Relaxed structures from a DFT study of HCOO adsorbed on Mo(110) precovered with 6.2 O per nm²

They can include metastable forms and reference structures, such as a clean host or a free molecule. Learned potentials proposed many of the starting structures, and made any amorphous part.

A slab (CHMo64O9), relaxed in rev-vdW-DF2 with the first 32 atoms held:
75
Lattice="10.9074 0 0 -3.6358 10.2836 0 0 0 22.5" pbc="T T F"
Mo 0 0 6
Mo 2.727 0 6
Mo 5.454 0 6
Mo 8.181 0 6
Mo -0.909 2.571 6
Mo 1.818 2.571 6
Mo 4.545 2.571 6
Mo 7.272 2.571 6
Mo -1.818 5.142 6
Mo 0.909 5.142 6
Mo 3.636 5.142 6
Mo 6.363 5.142 6
Mo -2.727 7.713 6
Mo 0 7.713 6
Mo 2.727 7.713 6
Mo 5.454 7.713 6
Mo 0.909 1.285 8.226
Mo 3.636 1.285 8.226
Mo 6.363 1.285 8.226
Mo 9.089 1.285 8.226
Mo 0 3.856 8.226
Mo 2.727 3.856 8.226
Mo 5.454 3.856 8.226
Mo 8.181 3.856 8.226
Mo -0.909 6.427 8.226
Mo 1.818 6.427 8.226
Mo 4.545 6.427 8.226
Mo 7.272 6.427 8.226
Mo -1.818 8.998 8.226
Mo 0.909 8.998 8.226
Mo 3.636 8.998 8.226
Mo 6.363 8.998 8.226
Mo 8.176 0.009 10.423
Mo 0.91 5.137 10.436
Mo 3.647 5.127 10.435
Mo 6.355 5.141 10.426
Mo 9.087 5.143 10.439
Mo -0.919 10.281 10.435
Mo 10.902 0.007 10.46
Mo 1.811 2.583 10.493
Mo 4.537 2.578 10.495
Mo 7.249 2.583 10.502
Mo 9.983 2.585 10.497
Mo -2.719 7.699 10.499
Mo 0.006 7.7 10.49
Mo 2.734 7.7 10.493
Mo 5.465 7.705 10.48
Mo 1.799 10.275 10.453
Mo 0.985 1.222 12.65
Mo 8.107 3.911 12.631
Mo 6.255 9.091 12.645
Mo 6.448 1.151 12.656
Mo 3.675 1.254 12.671
Mo 9.1 1.29 12.681
Mo -0.076 3.907 12.696
Mo 2.662 3.893 12.694
Mo 5.418 3.943 12.742
Mo -0.789 6.412 12.696
Mo 1.931 6.388 12.693
Mo 4.665 6.385 12.683
Mo 7.386 6.434 12.677
Mo 3.591 9.049 12.653
Mo -1.856 9.07 12.683
Mo 0.78 9.051 12.652
O 4.058 2.841 13.84
O 1.288 2.877 13.819
O 9.444 2.901 13.834
O 0.572 7.425 13.838
O 3.287 7.443 13.814
O 6.016 7.437 13.814
O -2.174 7.456 13.832
O 6.646 3.801 14.543
O 6.525 1.563 14.78
C 6.667 2.715 15.249
H 6.843 2.835 16.331

A slab (CHMo64O9), relaxed in rev-vdW-DF2 with the first 32 atoms held:
75
Lattice="10.9074 0 0 -3.6358 10.2836 0 0 0 22.5" pbc="T T F"
Mo 0 0 6
Mo 2.727 0 6
Mo 5.454 0 6
Mo 8.181 0 6
Mo -0.909 2.571 6
Mo 1.818 2.571 6
Mo 4.545 2.571 6
Mo 7.272 2.571 6
Mo -1.818 5.142 6
Mo 0.909 5.142 6
Mo 3.636 5.142 6
Mo 6.363 5.142 6
Mo -2.727 7.713 6
Mo 0 7.713 6
Mo 2.727 7.713 6
Mo 5.454 7.713 6
Mo 0.909 1.285 8.226
Mo 3.636 1.285 8.226
Mo 6.363 1.285 8.226
Mo 9.089 1.285 8.226
Mo 0 3.856 8.226
Mo 2.727 3.856 8.226
Mo 5.454 3.856 8.226
Mo 8.181 3.856 8.226
Mo -0.909 6.427 8.226
Mo 1.818 6.427 8.226
Mo 4.545 6.427 8.226
Mo 7.272 6.427 8.226
Mo -1.818 8.998 8.226
Mo 0.909 8.998 8.226
Mo 3.636 8.998 8.226
Mo 6.363 8.998 8.226
Mo 1.829 2.562 10.422
Mo 4.556 2.564 10.434
Mo 7.249 2.582 10.412
Mo 9.99 2.573 10.445
Mo -0.034 7.717 10.423
Mo 0.022 0.022 10.46
Mo 2.732 0.011 10.498
Mo 5.458 0 10.494
Mo 8.185 0.007 10.472
Mo 0.899 5.134 10.485
Mo 3.627 5.119 10.466
Mo 6.354 5.145 10.515
Mo 9.062 5.142 10.501
Mo 2.711 7.73 10.479
Mo 5.454 7.718 10.457
Mo 8.161 7.721 10.47
Mo 9.008 1.367 12.576
Mo 4.458 6.416 12.627
Mo 1.644 6.468 12.624
Mo -1.742 8.978 12.645
Mo 0.837 1.34 12.683
Mo 6.347 1.281 12.657
Mo 3.543 1.357 12.683
Mo 0.09 3.848 12.681
Mo 2.826 3.816 12.682
Mo 5.541 3.8 12.701
Mo 8.246 3.859 12.692
Mo -1.028 6.502 12.666
Mo 0.938 8.917 12.699
Mo 3.662 8.905 12.739
Mo 6.306 9.052 12.681
Mo 7.161 6.523 12.785
O 2.263 0.315 13.831
O 10.329 0.484 13.828
O 4.168 4.786 13.841
O -1.28 4.867 13.828
O 1.464 4.86 13.819
O 2.193 9.973 13.849
O 6.897 4.817 13.874
O 4.131 7.622 14.431
O 6.467 7.806 14.433
C 5.245 8.358 14.625
H 5.202 9.095 15.437

A slab (CHMo64O9), relaxed in rev-vdW-DF2 with the first 32 atoms held:
75
Lattice="10.9074 0 0 -3.6358 10.2836 0 0 0 22.5" pbc="T T F"
Mo 0 0 6
Mo 2.727 0 6
Mo 5.454 0 6
Mo 8.181 0 6
Mo -0.909 2.571 6
Mo 1.818 2.571 6
Mo 4.545 2.571 6
Mo 7.272 2.571 6
Mo -1.818 5.142 6
Mo 0.909 5.142 6
Mo 3.636 5.142 6
Mo 6.363 5.142 6
Mo -2.727 7.713 6
Mo 0 7.713 6
Mo 2.727 7.713 6
Mo 5.454 7.713 6
Mo 0.909 1.285 8.226
Mo 3.636 1.285 8.226
Mo 6.363 1.285 8.226
Mo 9.089 1.285 8.226
Mo 0 3.856 8.226
Mo 2.727 3.856 8.226
Mo 5.454 3.856 8.226
Mo 8.181 3.856 8.226
Mo -0.909 6.427 8.226
Mo 1.818 6.427 8.226
Mo 4.545 6.427 8.226
Mo 7.272 6.427 8.226
Mo -1.818 8.998 8.226
Mo 0.909 8.998 8.226
Mo 3.636 8.998 8.226
Mo 6.363 8.998 8.226
Mo 1.792 2.582 10.427
Mo 4.534 2.567 10.437
Mo 7.285 2.556 10.441
Mo -0.002 7.713 10.42
Mo 2.712 7.713 10.45
Mo 5.415 7.715 10.421
Mo 2.702 0.006 10.47
Mo 5.455 0.003 10.479
Mo 8.166 0.004 10.488
Mo 10.87 0.021 10.498
Mo -0.893 2.558 10.476
Mo -1.8 5.128 10.499
Mo 0.92 5.137 10.489
Mo 3.638 5.131 10.496
Mo 6.366 5.132 10.489
Mo 8.165 7.73 10.473
Mo 3.552 1.376 12.571
Mo 7.107 6.5 12.624
Mo 1.695 6.551 12.641
Mo -1.766 8.959 12.609
Mo 3.695 8.956 12.641
Mo 6.301 1.346 12.695
Mo 8.285 3.834 12.709
Mo 0.099 3.859 12.704
Mo 2.838 3.88 12.689
Mo 5.557 3.863 12.678
Mo -0.962 6.497 12.667
Mo 4.482 6.51 12.681
Mo 0.846 9.029 12.683
Mo 6.404 8.95 12.692
Mo 0.977 1.332 12.75
Mo 8.984 1.412 12.809
O 7.59 0.239 13.832
O 4.867 0.394 13.798
O -1.287 4.897 13.839
O 1.481 4.913 13.81
O 4.184 4.895 13.837
O 6.926 4.869 13.828
O -3.162 9.876 13.829
O 0.671 2.266 14.67
O 9.434 1.648 14.912
C -0.379 2.052 15.374
H -0.308 2.266 16.454

A slab (CHMo64O9), relaxed in rev-vdW-DF2 with the first 32 atoms held:
75
Lattice="10.9074 0 0 -3.6358 10.2836 0 0 0 22.5" pbc="T T F"
Mo 0 0 6
Mo 2.727 0 6
Mo 5.454 0 6
Mo 8.181 0 6
Mo -0.909 2.571 6
Mo 1.818 2.571 6
Mo 4.545 2.571 6
Mo 7.272 2.571 6
Mo -1.818 5.142 6
Mo 0.909 5.142 6
Mo 3.636 5.142 6
Mo 6.363 5.142 6
Mo -2.727 7.713 6
Mo 0 7.713 6
Mo 2.727 7.713 6
Mo 5.454 7.713 6
Mo 0.909 1.285 8.226
Mo 3.636 1.285 8.226
Mo 6.363 1.285 8.226
Mo 9.089 1.285 8.226
Mo 0 3.856 8.226
Mo 2.727 3.856 8.226
Mo 5.454 3.856 8.226
Mo 8.181 3.856 8.226
Mo -0.909 6.427 8.226
Mo 1.818 6.427 8.226
Mo 4.545 6.427 8.226
Mo 7.272 6.427 8.226
Mo -1.818 8.998 8.226
Mo 0.909 8.998 8.226
Mo 3.636 8.998 8.226
Mo 6.363 8.998 8.226
Mo -0.903 2.568 10.424
Mo 1.792 2.58 10.413
Mo 4.531 2.565 10.442
Mo 7.288 2.572 10.435
Mo 0.003 7.721 10.427
Mo 5.422 7.707 10.428
Mo 8.19 0.02 10.478
Mo 10.893 0.014 10.472
Mo -1.816 5.141 10.492
Mo 0.893 5.114 10.452
Mo 3.613 5.142 10.528
Mo 6.333 5.136 10.495
Mo 2.716 7.711 10.495
Mo 8.169 7.725 10.477
Mo -0.897 10.277 10.483
Mo 1.835 10.282 10.508
Mo 3.573 1.365 12.582
Mo 1.626 6.497 12.632
Mo 7.058 6.482 12.628
Mo -1.735 8.944 12.618
Mo 3.778 9.021 12.601
Mo 0.909 1.302 12.651
Mo 6.275 1.35 12.702
Mo 9.005 1.381 12.674
Mo 0.09 3.823 12.684
Mo 2.813 3.848 12.703
Mo 8.28 3.829 12.702
Mo 5.535 3.856 12.681
Mo -0.968 6.47 12.658
Mo 6.425 8.961 12.675
Mo 4.516 6.533 12.82
Mo 0.815 9 12.777
O 7.705 0.38 13.831
O 1.445 4.799 13.846
O 6.924 4.846 13.834
O -1.297 4.896 13.826
O -3.179 9.96 13.807
O 4.867 0.419 13.852
O 4.172 4.82 13.876
O 1.601 7.687 14.534
O 3.857 7.565 14.651
C 2.728 7.913 15.115
H 2.708 8.46 16.072

A slab (CHMo64O9), relaxed in rev-vdW-DF2 with the first 32 atoms held:
75
Lattice="10.9074 0 0 -3.6358 10.2836 0 0 0 22.5" pbc="T T F"
Mo 0 0 6
Mo 2.727 0 6
Mo 5.454 0 6
Mo 8.181 0 6
Mo -0.909 2.571 6
Mo 1.818 2.571 6
Mo 4.545 2.571 6
Mo 7.272 2.571 6
Mo -1.818 5.142 6
Mo 0.909 5.142 6
Mo 3.636 5.142 6
Mo 6.363 5.142 6
Mo -2.727 7.713 6
Mo 0 7.713 6
Mo 2.727 7.713 6
Mo 5.454 7.713 6
Mo 0.909 1.285 8.226
Mo 3.636 1.285 8.226
Mo 6.363 1.285 8.226
Mo 9.089 1.285 8.226
Mo 0 3.856 8.226
Mo 2.727 3.856 8.226
Mo 5.454 3.856 8.226
Mo 8.181 3.856 8.226
Mo -0.909 6.427 8.226
Mo 1.818 6.427 8.226
Mo 4.545 6.427 8.226
Mo 7.272 6.427 8.226
Mo -1.818 8.998 8.226
Mo 0.909 8.998 8.226
Mo 3.636 8.998 8.226
Mo 6.363 8.998 8.226
Mo -0.886 2.582 10.419
Mo 1.803 2.584 10.417
Mo 4.537 2.557 10.444
Mo 7.292 2.57 10.432
Mo -0.001 7.72 10.435
Mo 5.413 7.731 10.431
Mo 8.188 0.024 10.476
Mo 10.888 0.022 10.469
Mo -1.817 5.14 10.489
Mo 0.908 5.136 10.48
Mo 3.615 5.142 10.505
Mo 6.35 5.131 10.488
Mo 2.711 7.731 10.492
Mo 8.157 7.728 10.467
Mo -0.901 10.276 10.477
Mo 1.843 10.278 10.524
Mo 0.899 1.286 12.647
Mo 3.572 1.342 12.586
Mo -1.001 6.453 12.638
Mo 1.666 6.477 12.649
Mo 7.095 6.474 12.636
Mo -1.77 8.935 12.612
Mo 6.282 1.324 12.704
Mo 9.013 1.366 12.651
Mo 0.094 3.81 12.69
Mo 2.811 3.825 12.702
Mo 5.557 3.821 12.685
Mo 8.282 3.813 12.692
Mo 4.473 6.452 12.676
Mo 6.364 8.91 12.692
Mo 3.711 8.906 12.76
Mo 0.785 8.97 12.782
O 4.868 0.405 13.85
O 7.765 0.424 13.828
O 1.455 4.81 13.845
O 6.924 4.843 13.829
O -1.289 4.868 13.823
O 4.179 4.853 13.843
O -3.219 9.931 13.793
O 1.241 7.861 14.618
O 3.403 8.432 14.88
C 2.309 8.019 15.325
H 2.238 7.742 16.391

A slab (Mo64O7), relaxed in rev-vdW-DF2 with the first 32 atoms held:
71
Lattice="10.9074 0 0 -3.6358 10.2836 0 0 0 22.5" pbc="T T F"
Mo 0 0 6
Mo 2.727 0 6
Mo 5.454 0 6
Mo 8.181 0 6
Mo -0.909 2.571 6
Mo 1.818 2.571 6
Mo 4.545 2.571 6
Mo 7.272 2.571 6
Mo -1.818 5.142 6
Mo 0.909 5.142 6
Mo 3.636 5.142 6
Mo 6.363 5.142 6
Mo -2.727 7.713 6
Mo 0 7.713 6
Mo 2.727 7.713 6
Mo 5.454 7.713 6
Mo 0.909 1.285 8.226
Mo 3.636 1.285 8.226
Mo 6.363 1.285 8.226
Mo 9.089 1.285 8.226
Mo 0 3.856 8.226
Mo 2.727 3.856 8.226
Mo 5.454 3.856 8.226
Mo 8.181 3.856 8.226
Mo -0.909 6.427 8.226
Mo 1.818 6.427 8.226
Mo 4.545 6.427 8.226
Mo 7.272 6.427 8.226
Mo -1.818 8.998 8.226
Mo 0.909 8.998 8.226
Mo 3.636 8.998 8.226
Mo 6.363 8.998 8.226
Mo 2.715 0.003 10.433
Mo 8.178 0 10.429
Mo 0.915 5.135 10.44
Mo 3.647 5.138 10.438
Mo 9.081 5.133 10.448
Mo 6.362 5.151 10.411
Mo 5.439 0.007 10.471
Mo 10.898 0.003 10.465
Mo -0.907 2.568 10.492
Mo 1.812 2.589 10.497
Mo 4.527 2.593 10.476
Mo 7.262 2.576 10.48
Mo -2.72 7.704 10.501
Mo 0.003 7.697 10.492
Mo 2.736 7.698 10.499
Mo 5.462 7.705 10.494
Mo 6.421 1.185 12.579
Mo 8.092 3.917 12.595
Mo 6.25 9.093 12.65
Mo 0.979 1.216 12.65
Mo 3.654 1.235 12.69
Mo 9.039 1.305 12.71
Mo -0.065 3.905 12.696
Mo 2.667 3.891 12.7
Mo 5.427 3.891 12.672
Mo -0.787 6.418 12.69
Mo 1.928 6.385 12.703
Mo 4.659 6.386 12.688
Mo 7.376 6.401 12.706
Mo 3.581 9.049 12.678
Mo -1.875 9.053 12.686
Mo 0.784 9.067 12.652
O 4.184 2.805 13.826
O 1.298 2.863 13.823
O 9.437 2.93 13.822
O -2.183 7.442 13.838
O 0.576 7.426 13.838
O 3.283 7.442 13.826
O 6.008 7.439 13.816
